Relaxed surfaces of MoSn2 (P6222)

Miller indices refer to the conventional cell with roughly a = 5.5 Å, c = 14.2 Å. A slab's termination, or an adsorbate's site, needn't be the most stable one. Unless it was free, the lattice is the bulk crystal's, which may come from another functional.

A (0001) slab (6 Mo and 12 Sn atoms), relaxed in r2SCAN with the first 9 atoms held:
18
Lattice="5.5122 0 0 -2.7561 4.7737 0 0 0 27.3524" pbc="T T F"
Sn -1.378 2.387 6.069
Mo 0 0 6.979
Mo 1.378 2.387 7.092
Sn 2.756 0 7.194
Sn -0.008 1.576 9.327
Sn 2.764 3.198 9.327
Sn 2.756 0 10.787
Mo 0 0 11.692
Mo -1.378 2.387 11.692
Sn 1.378 2.387 12.59
Sn 4.137 0.797 14.052
Sn -1.381 3.976 14.052
Sn 1.378 2.387 15.524
Mo 0 0 16.427
Mo 2.756 0 16.399
Sn -1.378 2.387 17.134
Sn 1.372 0.828 18.852
Sn 1.384 3.945 18.852

A (0001) slab (6 Mo and 12 Sn atoms), relaxed in r2SCAN with the first 9 atoms held:
18
Lattice="5.5122 0 0 -2.7561 4.7737 0 0 0 27.3524" pbc="T T F"
Sn 1.37 0.828 5.988
Sn 1.386 3.945 5.988
Sn -1.378 2.387 7.71
Mo 0 0 8.414
Mo 2.756 0 8.439
Sn 1.378 2.387 9.32
Sn 4.129 0.799 10.787
Sn -1.373 3.975 10.787
Sn 1.378 2.387 12.257
Mo 0 0 13.166
Mo -1.378 2.387 13.197
Sn 2.756 0 13.826
Sn -0.008 1.578 15.541
Sn 2.764 3.195 15.541
Sn 2.756 0 17.762
Mo 1.378 2.387 17.768
Mo 0 0 17.879
Sn -1.378 2.387 18.796

A (0001) slab with H2O added as an adsorbate (2 H, 18 Mo, 1 O and 36 Sn atoms), relaxed in r2SCAN with the first 27 atoms held:
57
Lattice="0 9.5474 0 -8.2683 4.7737 0 0 0 27.3524" pbc="T T F"
Sn -4.127 3.945 5.988
Sn -6.898 5.602 5.988
Sn -1.386 5.602 5.988
Sn -6.883 8.719 5.988
Sn -1.37 8.719 5.988
Sn -4.142 10.376 5.988
Sn -1.378 2.387 7.71
Sn -4.134 7.161 7.71
Sn -6.89 11.934 7.71
Mo 0 0 8.414
Mo -5.512 4.774 8.439
Mo -2.756 4.774 8.414
Mo 0 4.774 8.439
Mo -5.512 9.547 8.414
Mo -2.756 9.547 8.439
Sn -4.134 2.387 9.32
Sn -6.89 7.161 9.32
Sn -1.378 7.161 9.32
Sn -1.383 0.799 10.787
Sn -6.885 3.975 10.787
Sn -1.373 3.975 10.787
Sn -4.139 5.572 10.787
Sn -4.129 8.749 10.787
Sn -6.895 10.346 10.787
Sn -4.134 2.387 12.257
Sn -6.89 7.161 12.257
Sn -1.378 7.161 12.257
Mo 0 0 13.165
Mo -1.382 2.39 13.188
Mo -2.755 4.771 13.166
Mo -4.134 7.16 13.191
Mo -5.514 9.551 13.166
Mo -6.887 11.93 13.195
Sn -5.512 4.773 13.845
Sn -2.756 9.548 13.838
Sn -0.001 4.774 13.895
Sn -0.012 1.573 15.537
Sn -2.748 3.191 15.541
Sn -2.771 6.358 15.539
Sn -5.497 7.97 15.538
Sn -5.515 11.123 15.546
Sn -8.264 12.753 15.544
Sn -8.267 9.549 17.632
Sn -5.517 4.763 17.775
Mo -6.885 7.161 17.763
Mo -1.379 7.159 17.774
Sn -2.755 9.55 17.787
Mo -4.134 11.932 17.784
Mo -8.267 4.774 17.888
Mo -2.755 4.783 17.866
Mo -5.517 9.547 17.886
Sn -1.358 2.414 18.8
Sn -4.137 7.154 18.796
Sn -6.904 11.921 18.812
O -0.813 3.34 21.149
H -1.202 4.223 21.085
H -8.127 8.253 21.079

A (0001) slab with H2O added as an adsorbate (2 H, 18 Mo, 1 O and 36 Sn atoms), relaxed in r2SCAN with the first 27 atoms held:
57
Lattice="0 9.5474 0 -8.2683 4.7737 0 0 0 27.3524" pbc="T T F"
Sn -1.378 2.387 6.069
Sn -4.134 7.161 6.069
Sn -6.89 11.934 6.069
Mo 0 0 6.979
Mo -2.756 4.774 6.979
Mo -5.512 9.547 6.979
Mo -4.134 2.387 7.092
Mo -6.89 7.161 7.092
Mo -1.378 7.161 7.092
Sn -5.512 4.774 7.194
Sn 0 4.774 7.194
Sn -2.756 9.547 7.194
Sn -0.008 1.576 9.327
Sn -2.749 3.198 9.327
Sn -2.764 6.349 9.327
Sn -5.505 7.972 9.327
Sn -5.52 11.123 9.327
Sn -8.261 12.745 9.327
Sn -5.512 4.774 10.787
Sn 0 4.774 10.787
Sn -2.756 9.547 10.787
Mo 0 0 11.692
Mo -1.378 2.387 11.692
Mo -2.756 4.774 11.692
Mo -4.134 7.161 11.692
Mo -5.512 9.547 11.692
Mo -6.89 11.934 11.692
Sn -4.135 2.389 12.588
Sn -6.889 7.159 12.588
Sn -1.378 7.161 12.595
Sn -4.126 5.572 14.048
Sn -4.133 8.747 14.048
Sn -6.892 10.347 14.048
Sn -6.897 13.523 14.048
Sn -1.371 0.794 14.058
Sn -1.384 3.979 14.056
Sn -4.136 2.389 15.516
Sn -6.888 7.16 15.516
Sn -1.378 7.16 15.532
Mo -8.267 4.78 16.442
Mo -5.512 4.776 16.375
Mo -2.756 4.765 16.44
Mo -8.264 9.538 16.414
Mo -5.513 9.55 16.403
Mo -2.762 9.554 16.415
Sn -1.378 2.387 17.162
Sn -4.14 7.161 17.158
Sn -6.884 11.935 17.158
Sn -4.185 3.966 18.84
Sn -6.828 5.6 18.831
Sn -6.83 8.725 18.843
Sn -4.211 10.378 18.833
Sn -1.382 5.596 18.852
Sn -1.372 8.716 18.856
O -1.371 2.511 20.18
H -0.645 1.97 20.519
H -2.174 2.099 20.525

A (0001) slab with NH3 added as an adsorbate (3 H, 18 Mo, 1 N and 36 Sn atoms), relaxed in r2SCAN with the first 27 atoms held:
58
Lattice="0 9.5474 0 -8.2683 4.7737 0 0 0 27.3524" pbc="T T F"
Sn -4.127 3.945 5.988
Sn -6.898 5.602 5.988
Sn -1.386 5.602 5.988
Sn -6.883 8.719 5.988
Sn -1.37 8.719 5.988
Sn -4.142 10.376 5.988
Sn -1.378 2.387 7.71
Sn -4.134 7.161 7.71
Sn -6.89 11.934 7.71
Mo 0 0 8.414
Mo -5.512 4.774 8.439
Mo -2.756 4.774 8.414
Mo 0 4.774 8.439
Mo -5.512 9.547 8.414
Mo -2.756 9.547 8.439
Sn -4.134 2.387 9.32
Sn -6.89 7.161 9.32
Sn -1.378 7.161 9.32
Sn -1.383 0.799 10.787
Sn -6.885 3.975 10.787
Sn -1.373 3.975 10.787
Sn -4.139 5.572 10.787
Sn -4.129 8.749 10.787
Sn -6.895 10.346 10.787
Sn -4.134 2.387 12.257
Sn -6.89 7.161 12.257
Sn -1.378 7.161 12.257
Mo 0 0 13.165
Mo -1.378 2.387 13.185
Mo -2.756 4.774 13.165
Mo -4.134 7.161 13.195
Mo -5.512 9.547 13.166
Mo -6.89 11.934 13.195
Sn -5.512 4.774 13.854
Sn -0.001 4.774 13.853
Sn -2.755 9.547 13.852
Sn -0.014 1.58 15.536
Sn -2.743 3.193 15.536
Sn -2.764 6.35 15.544
Sn -5.504 7.974 15.542
Sn -5.52 11.12 15.542
Sn -8.26 12.744 15.543
Sn 0 4.773 17.732
Sn -2.756 9.547 17.735
Sn -5.512 4.773 17.756
Mo -6.889 7.162 17.771
Mo -1.378 7.16 17.778
Mo -4.136 11.933 17.772
Mo -2.758 4.778 17.872
Mo -5.512 9.547 17.888
Mo -8.266 14.316 17.871
Sn -1.378 2.387 18.799
Sn -4.133 7.156 18.798
Sn -6.892 11.939 18.8
N -1.369 2.383 21.224
H -0.888 1.558 21.565
H -2.319 2.392 21.579
H -0.885 3.207 21.563

A (0001) slab (18 Mo and 36 Sn atoms), relaxed in r2SCAN with the first 27 atoms held:
54
Lattice="0 9.5474 0 -8.2683 4.7737 0 0 0 27.3524" pbc="T T F"
Sn -4.127 3.945 5.988
Sn -6.898 5.602 5.988
Sn -1.386 5.602 5.988
Sn -6.883 8.719 5.988
Sn -1.37 8.719 5.988
Sn -4.142 10.376 5.988
Sn -1.378 2.387 7.71
Sn -4.134 7.161 7.71
Sn -6.89 11.934 7.71
Mo 0 0 8.414
Mo -5.512 4.774 8.439
Mo -2.756 4.774 8.414
Mo 0 4.774 8.439
Mo -5.512 9.547 8.414
Mo -2.756 9.547 8.439
Sn -4.134 2.387 9.32
Sn -6.89 7.161 9.32
Sn -1.378 7.161 9.32
Sn -1.383 0.799 10.787
Sn -6.885 3.975 10.787
Sn -1.373 3.975 10.787
Sn -4.139 5.572 10.787
Sn -4.129 8.749 10.787
Sn -6.895 10.346 10.787
Sn -4.134 2.387 12.257
Sn -6.89 7.161 12.257
Sn -1.378 7.161 12.257
Mo 0 0 13.168
Mo -1.378 2.387 13.193
Mo -2.756 4.774 13.168
Mo -4.134 7.16 13.194
Mo -5.512 9.548 13.168
Mo -6.89 11.934 13.193
Sn -5.512 4.774 13.855
Sn 0 4.773 13.853
Sn -2.756 9.547 13.85
Sn -0.011 1.577 15.543
Sn -2.747 3.196 15.544
Sn -2.765 6.351 15.544
Sn -5.502 7.97 15.543
Sn -5.521 11.124 15.544
Sn -8.26 12.744 15.544
Sn -5.512 4.774 17.748
Mo -4.134 2.387 17.774
Sn -0.001 4.773 17.754
Mo -6.89 7.161 17.774
Mo -1.378 7.16 17.774
Sn -2.757 9.547 17.755
Mo 0 0.001 17.884
Mo -2.756 4.774 17.884
Mo -5.513 9.547 17.885
Sn -1.378 2.386 18.813
Sn -4.135 7.16 18.813
Sn -6.89 11.935 18.811
